Relaxed structures: amorphous Al78P12Si10 oxide

A learned potential made each cell by melting and quenching, and DFT then relaxed it at 0 K.

A cell of the glass, with its volume free (Al30O63P4Si4), relaxed in r2SCAN+rVV10:
101
Lattice="10.6125 0 0 0 10.6125 0 0 0 10.6125" pbc="T T T"
O 7.525 3.734 0.031
O 4.865 3.655 0.173
O 5.121 0.768 0.261
Al 3.105 4.048 0.394
O 6.25 6.203 0.452
O 9.911 8.183 0.524
P 8.688 9.146 0.647
P 4.242 10.189 0.64
Al 6.222 4.526 0.936
O 5.092 8.974 1.042
O 9.135 10.501 1.137
O 0.78 1.393 1.236
O 3.377 5.724 1.304
O 9.907 3.755 1.438
Al 1 7.941 1.471
O 7.697 8.53 1.617
O 3.207 10.581 1.644
O 2.048 3.775 1.778
Al 9.674 5.465 1.772
O 2.721 8.067 2.004
Al 10.455 0.26 2.291
Al 0.568 2.873 2.341
O 0.572 6.325 2.251
Al 4.412 8.085 2.422
O 0.768 9.409 2.44
O 6.073 3.93 2.585
Al 2.106 5.339 2.727
O 8.212 5.823 2.699
Al 7.277 7.316 2.765
Si 5.964 2.455 3.07
Al 2.448 9.605 3.138
O 7.193 1.524 3.175
O 5.554 6.978 3.17
O 10.104 1.735 3.279
O 4.559 1.908 3.489
O 4.3 9.306 3.686
O 0.931 3.958 3.822
O 2.245 0.589 3.939
O 9.265 10.106 3.945
Al 8.669 1.13 4.007
O 2.816 6.316 4.091
O 8.109 7.622 4.342
Si 3.493 1.287 4.572
O 9.111 4.309 4.681
Al 8.161 5.775 4.696
Al 4.782 6.305 4.706
O 2.228 8.754 4.881
O 4.255 4.634 4.993
Al 9.277 8.753 5.004
Si 0.028 4.104 5.175
Al 1.675 7.108 5.301
O 2.917 2.585 5.392
O 6.443 5.793 5.372
Al 3.845 9.251 5.405
O 4.332 0.395 5.713
O 8.13 1.295 5.658
O 10.581 7.813 5.695
O 0.656 5.502 5.807
P 3.912 3.601 6.005
O 4.616 7.673 6.007
O 5.202 2.824 6.282
O 0.076 3.024 6.401
O 8.602 6.113 6.504
O 8.556 9.527 6.682
P 8.094 0.431 6.889
Al 6.959 6.12 7.02
Al 10.22 6.551 6.981
O 2.37 6.736 7.054
Al 5.268 1.333 7.238
O 3.217 4.114 7.247
O 6.651 0.218 7.321
O 3.189 9.333 7.44
Al 3.725 7.672 7.566
O 9.033 1.027 7.915
Al 9.874 2.636 7.878
Al 2.011 5.207 7.943
O 6.832 7.567 8.141
O 3.931 1.029 8.338
Al 8.264 8.586 8.296
O 8.627 3.728 8.427
O 6.25 5.188 8.357
O 0.355 5.627 8.351
O 9.743 7.719 8.355
Si 2.894 10.42 8.622
O 5.907 2.343 8.667
Al 6.971 3.662 8.943
O 1.44 0.347 8.993
O 4.26 7.158 9.183
Al 5.946 6.627 9.44
O 0.005 2.747 9.505
O 2.626 5.093 9.594
Al 10.501 6.821 9.687
Al 4.557 2.114 9.833
O 8.047 9.293 9.873
O 3.518 9.679 9.952
Al 1.248 1.657 10.188
O 2.821 2.445 10.185
Al 9.337 3.862 10.295
Al 3.014 6.609 10.436
O 1.448 7.401 10.381
O 9.529 5.664 10.588

A cell of the glass, with its volume free (Al29O64P5Si4), relaxed in r2SCAN+rVV10:
102
Lattice="10.4581 0 0 0 10.4581 0 0 0 10.4581" pbc="T T T"
Si 5.716 5.628 0.137
Si 6.848 9.991 0.121
O 9.368 7.568 0.152
Si 3.868 3.354 0.29
O 3.15 9.022 0.265
O 2.459 0.886 0.492
O 0.066 5.049 0.551
O 5.362 10.268 0.577
Al 9.761 0.797 0.835
O 0.122 2.361 0.887
O 6.664 4.684 1.012
O 5.059 6.913 1.034
Al 3.22 7.196 0.961
O 7.428 9.057 1.326
Al 2.21 9.903 1.617
Al 10.336 3.795 1.747
Al 8.735 7.94 1.717
O 0.47 10.126 1.697
O 4.165 3.228 1.874
O 2.577 5.634 1.939
Al 6.156 7.918 2.06
O 7.53 6.782 2.249
O 8.914 0.789 2.399
O 8.698 3.693 2.36
O 2.627 8.165 2.386
Al 7.419 5.006 2.599
O 6.359 2.046 2.954
Al 8.067 2.152 3.049
O 3.073 0.076 3.138
O 1.022 3.957 3.139
O 9.608 8.496 3.07
Si 5.119 3.045 3.165
O 5.342 8.763 3.227
P 2.02 5.252 3.296
Al 10.243 10.353 3.408
O 5.888 4.486 3.543
Al 3.701 8.923 3.568
O 0.953 6.24 3.774
O 0.847 1.346 3.95
Al 0.182 7.694 4.185
O 4.031 2.511 4.31
O 8.1 5.297 4.307
Al 2.612 1.277 4.393
O 3.034 4.965 4.372
O 8.979 2.299 4.615
O 1.139 9.054 4.585
Al 0.313 2.914 4.71
O 9.148 10.36 4.955
O 5.815 6.847 5.081
Al 6.506 5.208 5.21
O 3.686 8.248 5.267
O 1.897 2.832 5.644
Al 9.134 5.587 5.701
O 9.671 7.348 5.653
P 8.569 1.131 5.809
Al 3.618 3.745 5.772
O 2.817 0.259 5.895
O 7.113 1.641 5.87
O 10.397 4.335 5.918
O 5.446 4.082 6.046
P 4.978 7.693 6.016
Al 2.008 9.133 6.118
O 5.738 8.91 6.534
Al 9.442 8.934 6.553
O 7.7 5.423 6.721
O 9.607 1.752 6.815
Al 5.893 2.518 6.946
O 4.112 2.408 7.016
O 0.497 9.792 6.999
O 8.233 10.213 6.995
Al 1.225 3.694 7.139
O 2.638 4.788 7.158
O 4.562 6.795 7.166
Al 3.099 1.093 7.407
O 2.253 7.918 7.417
Al 6.641 9.869 7.686
Al 0.122 0.773 7.908
Al 3.039 6.331 7.912
O 5.989 0.977 8.078
O 1.588 1.852 8.081
O 9.202 8.104 8.154
Al 7.266 5.016 8.35
O 6.704 3.335 8.399
O 3.355 10.234 8.563
O 0.38 3.916 8.714
O 0.247 6.338 8.915
Al 2.521 8.625 9.084
O 6.919 9.155 9.226
O 6.372 6.176 9.252
P 10.097 7.778 9.306
O 8.695 4.903 9.361
Al 6.406 1.98 9.49
P 10.167 4.987 9.536
O 0.796 8.695 9.54
O 10.342 0.763 9.604
O 2.927 6.879 9.609
Al 1.347 1.98 10.072
O 4.703 2.083 10.056
O 4.455 4.727 10.141
Al 3.934 0.286 10.216
O 2.36 3.374 10.29
O 7.623 1.01 10.43

A cell of the glass, with its volume free (Al29O62P5Si3), relaxed in r2SCAN+rVV10:
99
Lattice="10.5482 0 0 0 10.5482 0 0 0 10.5482" pbc="T T T"
O 0.341 5.592 0.132
Al 4.627 5.51 0.215
O 7.782 2.856 0.261
O 2.367 3.751 0.273
Al 9.327 6.629 0.292
O 0.784 10.062 0.264
Si 8.325 1.362 0.372
O 4.354 1.142 0.602
O 9.973 1.559 0.615
O 5.335 7.142 0.706
O 3.087 6.255 1.122
Al 7.005 7.419 1.065
P 0.426 0.582 1.274
O 7.939 5.887 1.33
O 3.318 9.306 1.31
Al 1.623 5.241 1.354
O 7.782 0.451 1.53
O 1.708 1.313 1.619
Al 3.914 7.717 1.643
O 10.021 7.731 1.581
Al 2.701 2.731 1.659
O 5.121 4.756 1.8
Al 4.022 0.348 2.213
O 10.381 0.036 2.555
Al 7.648 4.582 2.562
O 7.296 8.307 2.56
O 2.048 3.986 2.705
O 3.955 2.129 2.755
O 0.934 6.116 2.771
Al 7.156 10.064 2.808
P 0.067 7.334 2.927
O 6.83 3.122 3.017
Al 5.155 3.342 2.984
O 5.444 10.171 3.047
O 9.312 4.241 3.08
Al 5.092 5.868 3.31
O 4.475 7.542 3.359
O 0.948 8.426 3.516
O 6.825 5.826 3.655
O 3.113 10.316 3.706
Al 7.771 7.282 3.929
O 9.491 7.068 3.951
Al 9.751 0.414 4.138
O 4.316 4.534 4.134
O 9.822 2.116 4.283
O 8.161 10.225 4.284
P 9.617 3.609 4.428
Al 2.525 4.338 4.381
Al 4.499 9.32 4.402
Al 1.857 9.475 4.527
O 0.385 4.208 4.986
O 0.536 10.41 5.334
O 8.475 3.884 5.405
O 7.177 7.877 5.428
O 2.284 5.743 5.504
O 3.09 8.599 5.46
O 2.567 3.188 5.754
O 5.568 9.794 5.758
Al 7.512 9.626 5.997
O 4.322 1.582 6.191
Al 3.096 7.092 6.318
Al 0.86 5.14 6.455
O 9.154 9.333 6.63
O 7.319 0.795 6.684
P 3.668 2.831 6.755
Al 5.569 0.618 6.914
O 4.728 3.932 6.909
Al 6.393 7.371 6.913
Si 10.385 10.281 6.881
Al 8.258 4.663 6.956
O 9.797 5.489 7.101
O 4.678 6.817 7.05
O 6.86 5.687 7.254
O 1.594 7.192 7.292
O 10.005 1.193 7.41
O 6.894 8.79 7.813
Al 8.345 1.533 7.886
O 0.869 9.488 7.913
Al 5.183 5.232 8.012
O 3.04 2.624 8.142
O 8.013 3.277 8.1
O 1.218 4.614 8.162
P 1.046 8.035 8.449
O 5.538 1.09 8.593
Al 10.387 5.493 8.884
O 10.306 7.38 8.907
Al 2.562 4.014 9.11
O 3.74 5.312 9.147
O 3.443 10.258 9.201
Al 7.331 9.342 9.421
O 8.191 0.528 9.454
O 8.759 5.386 9.513
O 5.994 4.87 9.641
O 2.044 8.037 9.576
Al 7.571 4.129 9.665
Si 4.817 0.313 9.818
O 5.891 9.725 10.313
O 8.063 8.011 10.352
Al 2.419 9.55 10.366

A cell of the glass, with its volume free (Al30O63P4Si4), relaxed in r2SCAN+rVV10:
101
Lattice="10.6721 0 0 0 10.6721 0 0 0 10.6721" pbc="T T T"
Al 6.744 0.139 0.072
O 3.589 7.931 0.082
O 3.852 1.107 0.311
O 2.62 5.414 0.565
O 0.813 0.132 0.808
Al 0.357 1.802 0.855
O 9.914 6.566 0.897
Al 9.681 10.17 1.03
O 7.888 9.833 1.224
Al 8.697 5.301 1.391
Al 3.077 6.903 1.412
O 9.427 1.299 1.584
O 3.272 9.856 1.719
O 5.851 0.093 1.851
Al 4.193 0.672 1.936
O 7.082 5.718 1.856
O 6.023 8.13 1.895
O 1.026 3.064 1.952
O 1.658 7.692 2.118
Al 1.485 9.655 2.104
Al 10.561 7.44 2.341
O 10.355 9.155 2.276
Si 6.775 9.484 2.381
O 9.42 3.985 2.483
Si 5.976 6.639 2.533
O 4.335 6.273 2.551
Al 8.89 2.156 3.002
P 0.183 3.639 3.097
O 3.72 1.506 3.365
O 9.544 6.728 3.511
O 1.527 10.606 3.572
O 7.405 2.144 3.737
O 0.78 4.777 3.839
O 5.142 4.039 3.942
O 7.197 9.308 3.903
O 10.392 2.47 4.007
O 6.101 6.684 4.179
Si 2.855 0.343 4.313
Al 4.354 5.63 4.421
Al 3.802 2.901 4.606
Al 6.416 3.103 4.715
O 3.786 9.788 4.698
O 2.965 4.432 4.919
Al 6.808 8.063 5.083
Al 9.717 7.106 5.168
O 2.534 1.574 5.393
O 10.634 8.612 5.37
O 3.746 6.956 5.457
O 5.129 2.171 5.591
Al 1.335 4.854 5.644
O 10.496 0.43 5.745
O 7.163 4.102 5.968
O 8.169 7.374 5.984
Al 0.917 1.728 6.132
O 10.572 5.946 6.117
Al 3.996 8.711 6.106
P 0.208 9.742 6.349
O 5.807 8.607 6.396
O 0.82 3.393 6.53
O 4.99 5.044 6.726
O 1.701 9.769 6.747
Al 5.033 1.308 7.087
P 6.345 4.477 7.212
O 2.007 5.6 7.152
Al 3.655 6.171 7.189
O 4.237 10.315 7.185
O 6.571 0.61 7.599
O 9.994 9.555 7.577
Al 7.942 7.074 7.723
O 3.639 7.881 7.708
O 1.35 1.416 7.878
Al 0.396 6.075 7.857
Al 2.678 0.224 8.03
O 6.101 3.203 8.041
O 7.043 5.592 7.992
Al 5.916 9.593 7.98
O 3.922 1.69 8.397
O 8.682 2.828 8.399
Al 1.106 3.114 8.394
O 7.45 8.638 8.409
O 9.475 6.85 8.527
Al 7.338 1.804 8.726
O 10.626 4.546 8.679
Al 8.862 9.625 8.869
O 3.741 5.834 9.058
O 1.138 7.161 9.204
Al 2.738 7.915 9.198
O 2.402 3.727 9.376
O 2.619 9.741 9.356
Si 9.513 3.638 9.487
O 8.187 0.369 9.608
O 5.49 9.84 9.819
Al 4.628 2.261 9.918
O 0.031 2.572 9.997
P 3.312 4.747 10.045
Al 10.255 7.379 10.025
O 6.314 1.797 10.214
O 9.773 9.035 10.253
O 4.515 3.921 10.509
O 8.675 4.354 10.614
Al 3.832 9.781 10.643

A cell of the glass, with its volume free (Al29O64P5Si4), relaxed in r2SCAN+rVV10:
102
Lattice="10.4624 0 0 0 10.4624 0 0 0 10.4624" pbc="T T T"
O 1.284 9.21 0.147
P 0.332 8.055 0.36
O 8.191 0.847 0.482
O 2.521 4.579 0.636
O 1.063 6.759 0.683
O 7.192 7.294 0.714
Al 1.892 0.316 0.761
Al 7.259 5.469 0.822
O 4.839 3.222 1.008
O 0.15 1.223 1.367
O 7.564 3.747 1.431
O 9.829 8.431 1.486
O 2.721 1.714 1.784
Al 3.096 3.424 1.891
O 8.689 5.839 1.965
Al 1.906 5.87 1.958
Al 7.614 0.453 2.054
Al 8.379 7.638 2.096
O 5.875 5.425 2.237
O 3.434 6.711 2.271
O 7.402 9.251 2.348
O 2.638 9.8 2.271
Al 6.112 3.391 2.426
O 6.353 1.56 2.586
Si 10.229 1.687 2.876
Al 8.57 4.331 2.865
O 10.068 3.326 3.046
O 2.01 4.323 3.011
Si 4.836 6.403 3.028
O 5.234 8.044 3.223
O 8.763 1.093 3.297
Al 2.739 0.764 3.351
O 4.451 3.464 3.397
O 0.77 6.381 3.368
Al 3.559 8.757 3.392
O 0.964 1.138 3.861
O 7.289 3.514 3.931
O 8.098 7.498 3.875
Al 6.763 8.722 3.985
Al 0.608 4.637 4.158
Al 7.123 1.615 4.264
O 3.903 10.262 4.437
O 4.683 5.875 4.532
O 2.672 7.902 4.584
O 2.917 2.092 4.682
O 9.202 4.999 4.71
Si 1.239 7.256 4.706
O 6.632 10.348 4.711
P 4.216 2.916 4.821
O 5.406 1.981 5.048
O 0.169 8.368 5.124
Al 8.293 6.52 5.329
Al 1.189 1.801 5.609
O 0.752 3.502 5.619
Al 7.995 3.88 5.71
O 1.255 5.938 5.701
O 6.487 7.788 5.656
Al 5.146 0.267 5.751
O 7.879 2.093 5.829
Al 5.555 6.275 5.941
O 7.017 5.315 5.954
O 10.303 0.823 6.132
O 4.022 3.725 6.086
Al 10.333 9.46 6.407
O 8.587 9.709 6.699
Al 8.726 1.006 6.874
Al 1.062 4.718 6.892
O 8.863 7.139 6.857
Al 7.207 8.69 7.006
O 2.029 1.537 7.21
O 5.859 9.826 7.155
O 4.467 1.224 7.317
O 8.618 3.775 7.491
O 4.802 6.462 7.49
Al 3.458 2.688 7.554
O 1.059 9.572 7.681
O 2.187 3.956 7.962
O 3.695 8.672 7.976
O -0.001 5.182 8.235
Si 1.693 0.387 8.396
Al 4.567 10.222 8.427
P 4.01 7.293 8.512
O 8.543 1.132 8.6
Al 8.811 7.042 8.589
O 7.332 8.033 8.643
P 9.259 4.346 8.745
O 2.776 6.456 8.858
O 4.145 3.572 9.104
O 3.054 0.312 9.377
Al 2.725 4.799 9.401
O 8.419 5.467 9.435
O 0.785 1.079 9.546
O 6.219 2.379 9.53
O 10.006 7.846 9.524
Al 7.101 0.885 9.579
O 9.633 3.309 9.78
O 4.807 7.47 9.809
O 5.897 10.049 9.767
P 5.388 3.522 10.046
O 6.021 4.876 10.02
Al 6.327 8.287 10.052
Al 9.673 1.542 10.153

A cell of the glass, with its volume free (Al30O63P4Si4), relaxed in r2SCAN+rVV10:
101
Lattice="10.5679 0 0 0 10.5679 0 0 0 10.5679" pbc="T T T"
Al 8.653 3.289 0.088
Al 4.434 6.499 0.142
O 3.31 7.848 0.095
O 5.768 5.099 0.236
O 9.51 8.179 0.288
Al 10.563 9.614 0.396
O 7.983 1.862 0.799
O 3.807 2.596 0.824
Al 6.315 1.387 0.884
Al 2.098 2.884 0.952
Al 4.482 9.111 0.957
O 5.594 7.651 1.082
O 3.623 5.313 1.342
O 1.21 1.378 1.354
Al 6.894 6.411 1.359
Al 5.017 4.087 1.506
O 5.405 0.074 1.58
O 8.733 4.196 1.648
Al 10.136 7.283 1.674
O 0.852 8.539 1.847
O 9.831 10.527 1.794
O 0.472 5.8 1.914
O 6.066 2.757 2.057
O 8.381 7.069 2.264
P 0.072 1.07 2.375
O 1.595 3.736 2.407
O 3.536 9.375 2.447
Al 7.91 2.544 2.53
Al 10.357 4.215 2.526
Al 2.277 5.433 2.48
O 9.829 2.379 2.642
O 6.161 5.297 2.621
Al 4.403 0.211 3.1
O 7.597 0.818 3.054
Al 2.129 8.536 3.095
O 2.473 6.844 3.535
O 0.524 0.684 3.748
O 3.302 1.448 3.854
Al 8.439 7.635 3.927
Al 6.841 4.876 4.141
O 3.35 4.715 4.156
O 7.779 9.185 4.24
P 7.152 10.565 4.24
O 7.581 3.231 4.264
O 10.317 4.578 4.285
O 10.127 7.325 4.311
O 5.631 10.471 4.32
O 2.142 9.488 4.556
Al 3.035 3.049 4.657
Al 1.875 0.644 4.808
O 7.718 6.316 4.796
Si 0.009 6.021 5.121
Si 3.038 6.125 5.183
O 1.463 2.568 5.405
O 7.667 0.756 5.482
O 5.914 4.933 5.598
O 1.506 5.74 5.631
O 3.521 7.628 5.647
Si 7.772 2.381 5.743
Al 0.083 3.612 5.978
O 9.232 2.703 6.248
O 3.766 2.856 6.277
Al 6.775 6.358 6.29
Al 2.441 8.99 6.283
O 2.241 0.365 6.524
O 9.836 5.388 6.45
O 6.552 2.714 6.746
O 3.794 5.566 6.684
O 5.955 7.736 6.72
O 0.925 8.268 6.695
Al 4.888 4.106 6.782
Al 2.409 2.021 7.194
Al 4.409 7.26 7.342
O 9.439 10.158 7.598
O 0.949 3.36 7.723
O 7.465 5.691 7.786
O 3.365 8.622 7.875
Al 9.224 5.896 7.994
Al 0.003 8.839 7.965
O 9.316 7.595 8.298
O 5.463 4.081 8.442
O 7.978 1.408 8.503
Al 6.652 2.619 8.561
P 8.664 0.109 8.821
O 2.875 1.851 8.812
O 5.084 6.501 8.981
O 10.398 5.173 9.063
P 0.549 3.827 9.173
Si 6.428 5.321 9.208
O 7.612 9.601 9.282
O 7.58 3.935 9.463
Al 2.763 9.003 9.454
O 1.019 9.19 9.468
Al 8.254 8.007 9.659
O 5.718 1.672 9.795
O 10.145 2.866 9.842
O 9.682 0.236 9.931
Al 3.99 1.408 9.98
O 1.728 3.943 10.119
O 7.518 6.492 10.153
O 3.733 10.247 10.264
